Relaxed structures: RaMn2O3

In RaMn2O3, one Mn atom in 12 was replaced by Al, Cr or Fe. All runs used one cell of 36 atoms, in which the atoms and the lattice relaxed.

RaMn2O3 (C2/m), spin-polarized, relaxed in r2SCAN:
{"group": "C2/m", "cell": {"a": 5.694, "b": 10.863, "c": 3.681, "beta": 129.86}, "sites": [["Mn", "4g", 0, 0.3113, 0], ["O", "2b", 0, 0.5, 0], ["O", "4h", 0, 0.2148, 0.5], ["Ra", "2a", 0, 0, 0]]}

RaMn2O3 (C2/m), spin-polarized, relaxed in r2SCAN+rVV10:
{"group": "C2/m", "cell": {"a": 5.67, "b": 10.812, "c": 3.662, "beta": 129.79}, "sites": [["Mn", "4g", 0, 0.3114, 0], ["O", "2b", 0, 0.5, 0], ["O", "4h", 0, 0.2143, 0.5], ["Ra", "2a", 0, 0, 0]]}

RaMn2O3 (C2/m), spin-polarized, relaxed in r2SCAN0:
{"group": "C2/m", "cell": {"a": 5.693, "b": 10.914, "c": 3.671, "beta": 129.88}, "sites": [["Mn", "4g", 0, 0.3107, 0], ["O", "2b", 0, 0.5, 0], ["O", "4h", 0, 0.2129, 0.5], ["Ra", "2a", 0, 0, 0]]}

Al substituting for Mn in RaMn2O3 (C2/m), 1 in 12, spin-polarized, relaxed in r2SCAN:
36
Lattice="2.1769 5.5703 -5.437 2.1769 5.5703 5.437 8.6451 0.0245 0" pbc="T T T"
Ra 6.509 5.585 -5.433
Mn 4.333 3.722 -3.44
Mn 8.656 3.734 -3.392
Mn 4.346 7.488 -3.374
Mn 8.662 7.493 -3.379
O 2.212 3.739 -3.132
O 6.454 3.705 -3.132
O 10.827 7.516 -3.081
O 6.518 7.663 -2.933
O 4.372 5.614 -2.396
O 8.63 5.61 -2.385
Mn 6.49 5.582 -2.053
Mn 10.823 5.616 -2.072
O 6.51 9.292 -0.217
Ra 4.333 3.722 -0.064
Ra 8.639 0.048 0.002
O 2.187 1.871 0.007
O 6.47 1.875 -0.006
Ra 8.656 3.734 -0.027
O 2.196 5.569 -0.006
O 6.479 5.572 0.007
Ra 4.334 7.429 0.004
Ra 8.673 7.42 0.002
O 10.832 9.304 -0.001
Mn 2.181 5.521 2.058
Mn 6.497 5.526 2.063
O 8.662 5.522 2.356
O 4.325 5.35 2.504
O 6.471 7.399 3.041
O 10.858 7.428 3.052
O 2.347 3.714 3.222
O 6.319 3.729 3.222
Al 4.333 3.722 3.389
Mn 8.656 3.734 3.409
Mn 4.353 7.431 3.384
Mn 8.665 7.422 3.365

Al substituting for Mn in RaMn2O3 (C2/m), 1 in 12, spin-polarized, relaxed in PBEsol:
36
Lattice="2.1851 5.4389 -5.3273 2.1851 5.4389 5.3273 8.6508 0.0344 0" pbc="T T T"
Mn 4.34 3.637 -3.378
Mn 8.666 3.655 -3.341
Mn 4.347 7.324 -3.316
Mn 8.677 7.319 -3.332
O 2.213 3.649 -3.068
O 6.468 3.625 -3.068
O 10.859 7.334 -3.007
O 6.53 7.446 -2.895
O 4.384 5.483 -2.353
O 8.663 5.479 -2.328
Mn 6.507 5.433 -1.999
Mn 10.831 5.483 -2.012
O 6.526 9.076 -0.173
Ra 4.34 3.637 -0.066
Ra 4.332 0.028 0.008
Ra 8.647 0.052 0.002
O 2.185 1.83 0.008
O 6.478 1.84 -0.006
Ra 8.666 3.655 -0.024
O 2.203 5.435 -0.006
O 6.495 5.445 0.008
Ra 4.348 7.247 0.008
Ra 8.685 7.257 0.002
O 10.851 9.093 -0.007
Mn 2.189 5.395 1.995
Mn 6.519 5.389 2.011
O 8.658 5.414 2.32
O 4.336 5.268 2.433
O 6.482 7.231 2.974
O 10.853 7.269 2.999
O 2.379 3.638 3.159
O 6.302 3.637 3.159
Al 4.34 3.637 3.323
Mn 8.666 3.655 3.326
Mn 4.359 7.28 3.328
Mn 8.685 7.265 3.315

Al substituting for Mn in RaMn2O3 (C2/m), 1 in 12, spin-polarized, relaxed in r2SCAN+rVV10:
36
Lattice="2.1735 5.5324 -5.4121 2.1735 5.5324 5.4121 8.6279 0.0258 0" pbc="T T T"
Mn 4.325 3.697 -3.428
Mn 8.639 3.71 -3.378
Mn 4.337 7.437 -3.36
Mn 8.647 7.442 -3.366
O 2.206 3.711 -3.124
O 6.444 3.683 -3.124
O 10.807 7.464 -3.072
O 6.505 7.605 -2.927
O 4.362 5.573 -2.379
O 8.617 5.573 -2.367
Mn 10.801 5.577 -2.061
Mn 6.479 5.543 -2.043
O 6.499 9.229 -0.209
Ra 4.325 3.697 -0.063
Ra 4.323 0.018 0.005
Ra 8.622 0.048 0.002
O 2.182 1.858 0.007
O 6.458 1.863 -0.006
Ra 8.639 3.71 -0.027
O 2.192 5.53 -0.006
O 6.468 5.536 0.007
Ra 4.327 7.376 0.005
Ra 8.656 7.372 0.002
O 10.812 9.242 -0.002
Mn 2.177 5.484 2.046
Mn 6.487 5.489 2.052
O 8.644 5.488 2.34
O 4.318 5.321 2.485
O 6.461 7.353 3.033
O 10.835 7.379 3.045
O 2.344 3.69 3.211
O 6.306 3.704 3.211
Al 4.325 3.697 3.374
Mn 8.639 3.71 3.394
Mn 4.344 7.383 3.369
Mn 8.65 7.375 3.351

Cr substituting for Mn in RaMn2O3 (C2/m), 1 in 12, spin-polarized, relaxed in r2SCAN:
36
Lattice="2.1922 5.5469 -5.4415 2.1922 5.5469 5.4415 8.6787 0.0357 0" pbc="T T T"
Mn 4.354 3.71 -3.379
Mn 8.694 3.728 -3.387
Mn 4.369 7.413 -3.39
Mn 8.688 7.429 -3.396
O 2.176 3.699 -3.072
O 6.533 3.721 -3.072
O 6.527 7.402 -3.15
O 10.886 7.489 -3.079
O 8.71 5.596 -2.353
O 4.353 5.572 -2.349
Mn 6.531 5.582 -2.058
Mn 10.866 5.602 -2.05
O 2.165 1.859 -0.004
O 6.527 1.874 -0.001
Ra 4.354 3.71 -0.016
Ra 8.694 3.728 -0.022
O 6.543 5.56 -0.004
O 10.86 5.581 -0.001
Ra 4.396 7.408 0.002
Ra 8.688 7.429 0.006
O 6.547 9.257 0.026
O 10.886 9.275 -0.001
Ra 4.405 11.084 0.006
Ra 8.698 11.106 0.002
Mn 2.213 5.537 2.046
Mn 6.532 5.554 2.051
O 4.374 5.565 2.292
O 8.694 5.514 2.363
O 2.306 3.71 3.148
O 6.403 3.709 3.148
O 6.548 7.395 3.093
O 10.87 7.407 3.089
Cr 4.354 3.71 3.325
Mn 8.694 3.728 3.412
Mn 4.37 7.385 3.384
Mn 8.714 7.4 3.391

Cr substituting for Mn in RaMn2O3 (C2/m), 1 in 12, spin-polarized, relaxed in PBEsol:
36
Lattice="2.1961 5.4142 -5.3481 2.1961 5.4142 5.3481 8.6434 0.0548 0" pbc="T T T"
Ra 2.202 5.416 -5.305
Ra 6.503 5.444 -5.318
Mn 4.35 7.295 -3.36
Mn 8.646 7.344 -3.36
Mn 4.345 3.628 -3.33
Mn 8.667 3.655 -3.329
O 6.492 7.305 -3.158
O 10.883 7.371 -3.055
O 2.157 3.583 -2.946
O 6.534 3.672 -2.946
O 4.332 5.47 -2.355
O 8.701 5.538 -2.361
Mn 10.825 5.525 -2.009
Mn 6.506 5.556 -2.017
Ra 4.345 3.628 -0.07
Ra 8.667 3.655 -0.075
O 2.157 1.812 -0.023
O 6.506 1.845 -0.009
O 6.533 5.444 -0.023
O 10.828 5.466 -0.009
Ra 4.384 7.226 0.03
Ra 8.685 7.254 0.043
O 6.541 9.042 0.031
O 10.863 9.069 0.02
Mn 2.24 5.326 1.988
Mn 6.536 5.374 1.988
O 4.394 5.365 2.19
O 8.647 5.353 2.293
O 6.555 7.199 2.993
O 10.828 7.187 2.987
O 2.337 3.636 3.184
O 6.353 3.619 3.184
Mn 4.38 7.113 3.331
Mn 8.705 7.2 3.339
Cr 4.345 3.628 3.373
Mn 8.667 3.655 3.385

Cr substituting for Mn in RaMn2O3 (C2/m), 1 in 12, spin-polarized, relaxed in r2SCAN+rVV10:
36
Lattice="2.1861 5.5116 -5.4191 2.1861 5.5116 5.4191 8.6514 0.0367 0" pbc="T T T"
Ra 2.203 5.505 -5.404
Ra 6.49 5.525 -5.41
Mn 4.341 3.687 -3.365
Mn 8.667 3.705 -3.37
Mn 4.354 7.378 -3.381
Mn 8.661 7.398 -3.385
O 6.505 7.37 -3.154
O 2.168 3.671 -3.051
O 6.515 3.703 -3.051
O 10.853 7.448 -3.081
O 4.338 5.543 -2.343
O 8.684 5.571 -2.346
Mn 6.51 5.566 -2.05
Mn 10.832 5.575 -2.044
O 2.159 1.848 -0.008
O 6.506 1.862 -0.004
Ra 4.341 3.687 -0.027
Ra 8.667 3.705 -0.034
O 6.523 5.525 -0.008
O 10.827 5.548 -0.004
Ra 4.378 7.36 0.009
Ra 8.665 7.38 0.015
O 6.527 9.198 0.028
O 10.853 9.217 0.004
Mn 2.207 5.487 2.035
Mn 6.514 5.507 2.038
O 4.363 5.515 2.265
O 8.667 5.474 2.338
O 6.531 7.342 3.076
O 10.836 7.351 3.073
O 2.298 3.687 3.158
O 6.385 3.687 3.158
Cr 4.341 3.687 3.335
Mn 8.667 3.705 3.403
Mn 4.359 7.319 3.369
Mn 8.687 7.346 3.376

Cr substituting for Mn in RaMn2O3 (C2/m), 1 in 12, spin-polarized, relaxed in r2SCAN0:
36
Lattice="2.1822 5.5268 -5.4714 2.1822 5.5268 5.4714 8.6699 0.0234 0" pbc="T T T"
Mn 4.345 3.692 -3.389
Mn 8.68 3.704 -3.403
Mn 4.357 7.377 -3.402
Mn 8.675 7.386 -3.409
O 6.515 7.358 -3.173
O 2.169 3.687 -3.118
O 6.52 3.698 -3.118
O 10.862 7.438 -3.116
O 4.342 5.543 -2.334
O 8.691 5.557 -2.342
Mn 6.518 5.545 -2.073
Mn 10.848 5.565 -2.066
O 2.163 1.851 -0.001
O 6.516 1.859 0.001
Ra 4.345 3.692 -0.008
Ra 8.68 3.704 -0.017
O 6.527 5.534 -0.001
O 10.843 5.549 0.001
Ra 4.38 7.38 -0.001
Ra 8.667 7.396 0.001
O 6.527 9.219 0.03
O 10.862 9.231 -0.007
Ra 4.387 11.043 0.001
Ra 8.674 11.058 -0.001
Mn 2.197 5.526 2.063
Mn 6.515 5.534 2.069
O 4.356 5.553 2.298
O 8.68 5.497 2.356
O 6.53 7.369 3.137
O 10.851 7.378 3.13
O 2.285 3.694 3.169
O 6.404 3.691 3.169
Cr 4.345 3.692 3.333
Mn 8.68 3.704 3.419
Mn 4.354 7.367 3.398
Mn 8.693 7.37 3.406

Cr substituting for Mn in RaMn2O3 (C2/m), 1 in 12, spin-polarized, relaxed in HSE06:
36
Lattice="2.1971 5.5223 -5.4814 2.1971 5.5223 5.4814 8.7081 0.0316 0" pbc="T T T"
Mn 4.367 3.692 -3.399
Mn 8.722 3.708 -3.414
Mn 4.383 7.373 -3.412
Mn 8.717 7.386 -3.419
O 6.549 7.355 -3.186
O 2.181 3.684 -3.128
O 6.554 3.7 -3.128
O 10.919 7.444 -3.123
O 4.366 5.541 -2.333
O 8.736 5.56 -2.342
Mn 6.552 5.544 -2.074
Mn 10.901 5.569 -2.065
O 2.173 1.849 -0.002
O 6.548 1.864 0.002
Ra 4.367 3.692 -0.008
Ra 8.722 3.708 -0.016
O 6.562 5.535 -0.002
O 10.895 5.551 0.002
Ra 4.41 7.376 -0.002
Ra 8.71 7.396 -0.001
O 6.565 9.214 0.032
O 10.919 9.23 -0.008
Ra 4.419 11.032 -0.001
Ra 8.719 11.053 -0.002
Mn 2.215 5.521 2.062
Mn 6.549 5.534 2.07
O 4.383 5.551 2.296
O 8.722 5.494 2.358
O 6.566 7.366 3.148
O 10.905 7.378 3.139
O 2.309 3.693 3.18
O 6.426 3.691 3.18
Cr 4.367 3.692 3.339
Mn 8.722 3.708 3.43
Mn 4.38 7.362 3.407
Mn 8.74 7.369 3.417

Fe substituting for Mn in RaMn2O3 (C2/m), 1 in 12, spin-polarized, relaxed in r2SCAN:
36
Lattice="2.204 5.5186 -5.4154 2.204 5.5186 5.4154 8.7504 0.0245 0" pbc="T T T"
Mn 4.386 3.687 -3.373
Mn 8.761 3.699 -3.374
Mn 4.421 7.394 -3.362
Mn 8.772 7.391 -3.371
O 2.215 3.682 -3.099
O 6.557 3.693 -3.099
O 6.6 7.421 -3.069
O 10.957 7.379 -3.098
O 4.404 5.536 -2.343
O 8.756 5.534 -2.337
Mn 2.21 5.523 -2.058
Mn 6.576 5.547 -2.049
Ra 4.388 0.016 -0.002
Ra 8.746 0.034 -0.009
O 2.2 1.846 0
O 6.565 1.857 -0.011
Ra 4.386 3.687 0.008
Ra 8.761 3.699 -0.006
O 2.208 5.518 -0.011
O 6.572 5.529 0
Ra 4.385 7.359 -0.002
Ra 8.776 7.365 -0.009
O 6.59 9.206 -0.027
O 10.965 9.218 0.004
Mn 2.204 5.502 2.045
Mn 6.555 5.5 2.054
O 4.377 5.473 2.346
O 8.77 5.538 2.318
O 2.182 3.685 3.115
O 6.59 3.69 3.115
O 6.572 7.357 3.073
O 10.97 7.384 3.079
Mn 8.761 3.699 3.37
Mn 4.4 7.346 3.366
Mn 8.766 7.37 3.358
Fe 4.386 3.687 3.458

Fe substituting for Mn in RaMn2O3 (C2/m), 1 in 12, spin-polarized, relaxed in PBEsol:
36
Lattice="2.2037 5.4052 -5.3162 2.2037 5.4052 5.3162 8.7198 0.0358 0" pbc="T T T"
Mn 4.376 3.615 -3.324
Mn 8.736 3.633 -3.332
Mn 8.764 7.234 -3.331
Mn 4.438 7.26 -3.305
O 2.217 3.608 -3.04
O 6.534 3.623 -3.04
O 10.928 7.24 -3.035
O 6.598 7.266 -3
O 4.399 5.428 -2.304
O 8.731 5.421 -2.297
Mn 2.213 5.414 -2.01
Mn 6.559 5.44 -1.996
Ra 4.371 0.021 -0.001
O 2.201 1.814 0.004
O 6.545 1.822 -0.014
Ra 4.376 3.615 0.009
Ra 8.736 3.633 -0.006
O 2.207 5.409 -0.014
O 6.551 5.417 0.004
Ra 4.38 7.21 -0.001
Ra 8.747 7.221 -0.015
O 6.579 9.021 -0.013
O 10.939 9.039 -0.003
Mn 6.518 5.376 2.011
Mn 10.911 5.438 1.985
O 4.357 5.37 2.316
O 8.747 5.432 2.281
O 6.556 7.208 3.012
O 10.944 7.25 3.019
O 2.177 3.623 3.053
O 6.575 3.607 3.053
Mn 8.736 3.633 3.319
Mn 4.396 7.196 3.32
Mn 8.742 7.222 3.306
Fe 4.376 3.615 3.404
Ra 2.208 5.415 5.301

Fe substituting for Mn in RaMn2O3 (C2/m), 1 in 12, spin-polarized, relaxed in r2SCAN+rVV10:
36
Lattice="2.1981 5.4863 -5.3923 2.1981 5.4863 5.3923 8.7244 0.0255 0" pbc="T T T"
Mn 4.374 3.666 -3.36
Mn 8.736 3.679 -3.361
Mn 8.748 7.347 -3.358
Mn 4.41 7.351 -3.348
O 2.208 3.66 -3.091
O 6.539 3.672 -3.091
O 10.926 7.338 -3.09
O 6.581 7.376 -3.061
O 4.391 5.504 -2.327
O 8.732 5.503 -2.321
Mn 2.204 5.491 -2.047
Mn 6.558 5.516 -2.039
Ra 4.374 0.016 -0.002
Ra 8.721 0.034 -0.009
O 2.194 1.835 0
O 6.546 1.846 -0.01
Ra 4.374 3.666 0.007
Ra 8.736 3.679 -0.006
O 2.202 5.486 -0.01
O 6.553 5.497 0
Ra 4.373 7.316 -0.002
Ra 8.75 7.323 -0.009
O 6.572 9.152 -0.025
O 10.934 9.165 0.003
Mn 2.197 5.471 2.034
Mn 6.535 5.467 2.044
O 4.364 5.442 2.331
O 8.743 5.506 2.303
O 2.178 3.664 3.108
O 6.569 3.668 3.108
O 6.555 7.315 3.065
O 10.938 7.341 3.071
Mn 8.741 7.327 3.345
Fe 4.374 3.666 3.442
Mn 8.736 3.679 3.357
Mn 4.388 7.303 3.353

Fe substituting for Mn in RaMn2O3 (C2/m), 1 in 12, spin-polarized, relaxed in r2SCAN0:
36
Lattice="2.1968 5.4963 -5.4444 2.1968 5.4963 5.4444 8.7465 0.0146 0" pbc="T T T"
Mn 4.38 3.669 -3.388
Mn 8.753 3.676 -3.384
Mn 4.404 7.357 -3.377
Mn 8.757 7.354 -3.381
O 2.204 3.664 -3.136
O 6.556 3.674 -3.136
O 10.943 7.342 -3.134
O 6.581 7.384 -3.108
O 4.392 5.509 -2.334
O 8.748 5.508 -2.326
Mn 2.201 5.499 -2.072
Mn 6.567 5.518 -2.066
Ra 4.384 0.01 -0.004
Ra 8.742 0.022 -0.007
O 2.196 1.835 -0.002
O 6.56 1.842 -0.007
Ra 4.38 3.669 0.006
Ra 8.753 3.676 -0.005
O 2.2 5.496 -0.007
O 6.564 5.503 -0.002
Ra 4.376 7.328 -0.004
Ra 8.765 7.33 -0.007
O 6.577 9.165 -0.031
O 10.95 9.173 0.005
Mn 2.2 5.48 2.064
Mn 6.553 5.478 2.067
O 4.375 5.45 2.337
O 8.761 5.507 2.31
O 6.565 7.325 3.111
O 10.955 7.341 3.119
O 2.186 3.667 3.154
O 6.574 3.671 3.154
Mn 8.753 3.676 3.384
Mn 4.39 7.316 3.378
Mn 8.756 7.336 3.372
Fe 4.38 3.669 3.457

Fe substituting for Mn in RaMn2O3 (C2/m), 1 in 12, spin-polarized, relaxed in HSE06:
36
Lattice="2.2143 5.4914 -5.4515 2.2143 5.4914 5.4515 8.7946 0.023 0" pbc="T T T"
Mn 4.408 3.669 -3.396
Mn 8.805 3.68 -3.394
Mn 4.438 7.352 -3.385
Mn 8.814 7.352 -3.39
O 2.222 3.662 -3.143
O 6.594 3.675 -3.143
O 11.011 7.343 -3.142
O 6.627 7.38 -3.116
O 4.422 5.507 -2.333
O 8.802 5.507 -2.325
Mn 2.22 5.495 -2.071
Mn 6.608 5.517 -2.064
Ra 4.409 0.015 -0.003
Ra 8.791 0.031 -0.008
O 2.21 1.835 -0.001
O 6.597 1.846 -0.009
Ra 4.408 3.669 0.005
Ra 8.805 3.68 -0.005
O 2.218 5.491 -0.009
O 6.606 5.502 -0.001
Ra 4.407 7.323 -0.003
Ra 8.819 7.329 -0.008
O 6.622 9.16 -0.03
O 11.019 9.172 0.005
Mn 2.216 5.477 2.061
Mn 6.591 5.477 2.066
O 4.403 5.448 2.335
O 8.814 5.509 2.31
O 6.608 7.322 3.119
O 11.023 7.344 3.127
O 2.199 3.664 3.16
O 6.617 3.673 3.16
Mn 8.805 3.68 3.393
Mn 4.421 7.311 3.388
Mn 8.81 7.334 3.381
Fe 4.408 3.669 3.468
